Relaxed crystal structures

NiRuAl2 (P4/mmm), relaxed in r2SCAN:
{"group": "P4/mmm", "cell": {"a": 4.074, "c": 3.012}, "sites": [["Ni", "1a", 0, 0, 0], ["Ru", "1c", 0.5, 0.5, 0], ["Al", "2e", 0, 0.5, 0.5]]}

RuPtAl2 (P4/mmm), relaxed in r2SCAN:
{"group": "P4/mmm", "cell": {"a": 4.178, "c": 3.117}, "sites": [["Pt", "1a", 0, 0, 0], ["Ru", "1c", 0.5, 0.5, 0], ["Al", "2e", 0, 0.5, 0.5]]}

OsPtAl2 (P4/mmm), relaxed in r2SCAN:
{"group": "P4/mmm", "cell": {"a": 4.192, "c": 3.119}, "sites": [["Pt", "1a", 0, 0, 0], ["Os", "1c", 0.5, 0.5, 0], ["Al", "2e", 0, 0.5, 0.5]]}

FePtAl2 (P4/mmm), relaxed in r2SCAN:
{"group": "P4/mmm", "cell": {"a": 3.994, "c": 3.394}, "sites": [["Pt", "1a", 0, 0, 0], ["Fe", "1c", 0.5, 0.5, 0], ["Al", "2e", 0, 0.5, 0.5]]}

FePtAl2 (P4/mmm), no spin, relaxed in r2SCAN:
{"group": "P4/mmm", "cell": {"a": 4.081, "c": 3.089}, "sites": [["Pt", "1a", 0, 0, 0], ["Fe", "1c", 0.5, 0.5, 0], ["Al", "2e", 0, 0.5, 0.5]]}

ReCuAl2 (P4/mmm), relaxed in r2SCAN:
{"group": "P4/mmm", "cell": {"a": 4.094, "c": 3.208}, "sites": [["Cu", "1a", 0, 0, 0], ["Re", "1c", 0.5, 0.5, 0], ["Al", "2e", 0, 0.5, 0.5]]}

RuPtAl2 (P4/mmm), relaxed in r2SCAN:
{"group": "P4/mmm", "cell": {"a": 3.046, "c": 5.897}, "sites": [["Ru", "1a", 0, 0, 0], ["Pt", "1b", 0, 0, 0.5], ["Al", "2h", 0.5, 0.5, 0.2343]]}

RuPtAl2 (P21), relaxed in r2SCAN:
{"group": "P2_1", "cell": {"a": 4.828, "b": 4.838, "c": 4.847, "beta": 89.49}, "sites": [["Pt", "2a", 0.1429, 0.14, 0.8969], ["Ru", "2a", 0.357, 0.855, 0.3924], ["Al", "2a", 0.8392, 0.8451, 0.5868], ["Al", "2a", 0.6502, 0.1584, 0.0983]]}
